Relaxed crystal structures

Ga3BN4 (P1), no spin, relaxed in r2SCAN:
{"group": "P1", "cell": {"a": 5.69, "b": 3.188, "c": 5.3, "alpha": 93.86, "beta": 116.68, "gamma": 76.34}, "sites": [["Ga", "1a", 0, 0, 0], ["Ga", "1a", 0.4791, 0.7239, 0.581], ["Ga", "1a", 0.9694, 0.4602, 0.4772], ["B", "1a", 0.4564, 0.3689, 0.0288], ["N", "1a", 0.1012, 0.8979, 0.3854], ["N", "1a", 0.5925, 0.5379, 0.2969], ["N", "1a", 0.1438, 0.431, 0.8923], ["N", "1a", 0.5963, 0.205, 0.8363]]}
